Relaxed crystal structures

Ba4Ge2O (P21/m), relaxed in r2SCAN+rVV10:
{"group": "P2_1/m", "cell": {"a": 7.848, "b": 7.321, "c": 8.493, "beta": 104}, "sites": [["Ba", "2e", 0.0536, 0.25, 0.3801], ["Ba", "2e", 0.59, 0.25, 0.4656], ["Ba", "4f", 0.2735, 0.5032, 0.0628], ["Ge", "2e", 0.0075, 0.25, 0.7666], ["Ge", "2e", 0.3385, 0.25, 0.7429], ["O", "2e", 0.3148, 0.25, 0.2588]]}

BaRuGe (P4/nmm), relaxed in r2SCAN+rVV10:
{"group": "P4/nmm", "origin": 2, "cell": {"a": 4.418, "c": 7.762}, "sites": [["Ru", "2a", 0.75, 0.25, 0], ["Ge", "2c", 0.25, 0.25, 0.1467], ["Ba", "2c", 0.25, 0.25, 0.6908]]}

BaGeC (Immm), relaxed in r2SCAN+rVV10:
{"group": "Immm", "cell": {"a": 4.952, "b": 4.273, "c": 55.225}, "sites": [["Ba", "4i", 0, 0, 0.0513], ["Ba", "4j", 0.5, 0, 0.3845], ["Ba", "4j", 0.5, 0, 0.1648], ["Ba", "4i", 0, 0, 0.2744], ["Ge", "4i", 0, 0, 0.4281], ["Ge", "4j", 0.5, 0, 0.0996], ["Ge", "4j", 0.5, 0, 0.3184], ["Ge", "4i", 0, 0, 0.2092], ["C", "4g", 0, 0.3329, 0], ["C", "4h", 0, 0.1668, 0.5], ["C", "8n", 0.2512, 0.1674, 0]]}

Ba2Ge2BN (Imm2), relaxed in r2SCAN+rVV10:
{"group": "Imm2", "cell": {"a": 5.003, "b": 55.111, "c": 4.317}, "sites": [["Ba", "4d", 0, 0.0567, 0.0032], ["Ba", "4d", 0, 0.1169, 0.5], ["Ba", "4d", 0, 0.3343, 0.5008], ["Ba", "4d", 0, 0.2744, 0.0008], ["Ge", "4d", 0, 0.4273, 0.0006], ["Ge", "4d", 0, 0.3993, 0.5002], ["Ge", "4d", 0, 0.1818, 0.5008], ["Ge", "4d", 0, 0.2096, 0.0008], ["N", "2a", 0, 0, -0.2912], ["N", "2b", 0, 0.5, 0.2075], ["N", "4c", 0.2496, 0, 0.2069], ["B", "2a", 0, 0, 0.3744], ["B", "2b", 0, 0.5, 0.8747], ["B", "4c", 0.2521, 0, 0.8734]]}

Ba2Ge2BN (Imm2), relaxed in r2SCAN:
{"group": "Imm2", "cell": {"a": 5.006, "b": 56.357, "c": 4.33}, "sites": [["Ba", "4d", 0, 0.0589, 0.0032], ["Ba", "4d", 0, 0.1179, 0.5016], ["Ba", "4d", 0, 0.3333, 0.5019], ["Ba", "4d", 0, 0.2744, 0.0019], ["Ge", "4d", 0, 0.4253, 0.002], ["Ge", "4d", 0, 0.398, 0.5017], ["Ge", "4d", 0, 0.1826, 0.5019], ["Ge", "4d", 0, 0.2098, 0.002], ["N", "2a", 0, 0, 0.7102], ["N", "2b", 0, 0.5, 0.2092], ["N", "4c", 0.2497, 0, 0.2087], ["B", "2a", 0, 0, 0.3759], ["B", "2b", 0, 0.5, 0.8765], ["B", "4c", 0.2517, 0, 0.8754]]}

Ba6Ge3B4N4 (Pm), relaxed in r2SCAN+rVV10:
{"group": "Pm", "cell": {"a": 8.617, "b": 5.077, "c": 18.874, "beta": 98.66}, "sites": [["Ba", "1a", 0.655, 0, 0.5396], ["Ba", "1b", 0.3381, 0.5, 0.4448], ["Ba", "1b", 1.0076, 0.5, 0.5877], ["Ba", "1a", -0.0103, 0, 0.4006], ["Ba", "1b", 0.5478, 0.5, 0.6726], ["Ba", "1a", 0.4577, 0, 0.3161], ["Ba", "1a", 0.2047, 0, 0.7126], ["Ba", "1b", 0.7964, 0.5, 0.2678], ["Ba", "1b", 0.978, 0.5, 0.823], ["Ba", "1a", 0.0217, 0, 0.1602], ["Ba", "1a", 0.5682, 0, 0.8636], ["Ba", "1b", 0.4117, 0.5, 0.1422], ["Ge", "1a", 0.2653, 0, 0.5444], ["Ge", "1b", 0.7267, 0.5, 0.4332], ["Ge", "1a", 0.8204, 0, 0.7129], ["Ge", "1b", 0.1751, 0.5, 0.2709], ["Ge", "1b", 0.3487, 0.5, 0.8059], ["Ge", "1a", 0.6408, 0, 0.1661], ["B", "1a", 0.0906, 0, -0.008], ["B", "1a", 0.6011, 0, 0.0378], ["B", "1b", 0.0914, 0.5, -0.0038], ["B", "1b", 0.5922, 0.5, 0.0077], ["B", "2c", 0.3422, 0.2494, -0.0074], ["B", "2c", 0.8418, 0.2486, 0.0053], ["N", "1a", 0.2568, 0, -0.0084], ["N", "1a", 0.7652, 0, 0.0135], ["N", "1b", 0.2561, 0.5, -0.0077], ["N", "1b", 0.7616, 0.5, 0.0079], ["N", "2c", 0.5102, 0.2507, 0.0084], ["N", "2c", 0.0076, 0.2494, -0.0037]]}

Ba2GeSiBN (Imm2), relaxed in r2SCAN+rVV10:
{"group": "Imm2", "cell": {"a": 5.002, "b": 54.977, "c": 4.287}, "sites": [["Ba", "4d", 0, 0.057, 0.0032], ["Ba", "4d", 0, 0.1178, 0.5002], ["Ba", "4d", 0, 0.3339, 0.5013], ["Ba", "4d", 0, 0.2739, 0.0014], ["Ge", "4d", 0, 0.427, 0.0008], ["Ge", "4d", 0, 0.3989, 0.5004], ["Si", "4d", 0, 0.1835, 0.5014], ["Si", "4d", 0, 0.2085, 0.0014], ["N", "2a", 0, 0, 0.7079], ["N", "2b", 0, 0.5, 0.2066], ["N", "4c", 0.2496, 0, 0.206], ["B", "2a", 0, 0, 0.3729], ["B", "2b", 0, 0.5, 0.8731], ["B", "4c", 0.2521, 0, 0.8719]]}

Ba2PtGeBN (Imm2), relaxed in r2SCAN+rVV10:
{"group": "Imm2", "cell": {"a": 4.977, "b": 51.655, "c": 4.434}, "sites": [["Ba", "4d", 0, 0.0579, -0.0023], ["Ba", "4d", 0, 0.1219, 0.5102], ["Ba", "4d", 0, 0.3345, 0.5038], ["Ba", "4d", 0, 0.2701, 0.003], ["Ge", "4d", 0, 0.42, -0.0122], ["Pt", "4d", 0, 0.3992, 0.4892], ["Ge", "4d", 0, 0.1877, 0.5019], ["Pt", "4d", 0, 0.2084, 0.0022], ["N", "2a", 0, 0, 0.7063], ["N", "2b", 0, 0.5, 0.2043], ["N", "4c", 0.2495, 0, 0.2042], ["B", "2a", 0, 0, 0.3762], ["B", "2b", 0, 0.5, 0.8747], ["B", "4c", 0.2522, 0, 0.8733]]}

Ba2Ge2BN (Ama2), relaxed in r2SCAN+rVV10:
{"group": "Ama2", "cell": {"a": 5.004, "b": 54.978, "c": 4.312}, "sites": [["Ba", "4b", 0.25, 0.0556, -0.0026], ["Ba", "4b", 0.25, 0.1165, 0.499], ["Ba", "4b", 0.25, 0.8346, -0.0001], ["Ba", "4b", 0.25, 0.7744, 0.5], ["Ge", "4b", 0.25, 0.9278, 0.4982], ["Ge", "4b", 0.25, 0.8998, -0.0011], ["Ge", "4b", 0.25, 0.1817, 0.5002], ["Ge", "4b", 0.25, 0.2095, 0], ["B", "4b", 0.25, -0.0007, 0.0047], ["B", "4a", 0, 0, 0.5042], ["N", "4b", 0.25, 0.0013, 0.3384], ["N", "4a", 0, 0, 0.8389]]}

Ba2Ge2BN (P21/m), relaxed in r2SCAN+rVV10:
{"group": "P2_1/m", "cell": {"a": 4.318, "b": 5.012, "c": 54.685, "beta": 90.72}, "sites": [["Ba", "2e", 0.1856, 0.25, 0.0861], ["Ba", "2e", 0.6933, 0.25, 0.147], ["Ba", "2e", 0.7983, 0.25, 0.8038], ["Ba", "2e", 0.2887, 0.25, 0.7435], ["Ba", "2e", 0.2191, 0.25, 0.3057], ["Ba", "2e", 0.7287, 0.25, 0.3659], ["Ba", "2e", 0.7635, 0.25, 0.5849], ["Ba", "2e", 0.2539, 0.25, 0.5246], ["Ge", "2e", 0.3132, 0.25, 0.8975], ["Ge", "2e", 0.8094, 0.25, 0.8694], ["Ge", "2e", 0.7043, 0.25, 0.2124], ["Ge", "2e", 0.2088, 0.25, 0.2404], ["Ge", "2e", 0.2783, 0.25, 0.6782], ["Ge", "2e", 0.7739, 0.25, 0.6502], ["Ge", "2e", 0.7391, 0.25, 0.4313], ["Ge", "2e", 0.2435, 0.25, 0.4593], ["B", "2e", 0.1883, 0.25, 0.029], ["B", "2e", 0.8122, 0.25, 0.9704], ["B", "4f", 0.6882, -0.001, 0.0299], ["N", "2e", 0.8545, 0.25, 0.0301], ["N", "2e", 0.1456, 0.25, 0.971], ["N", "4f", 0.3541, 0.0001, 0.0297]]}
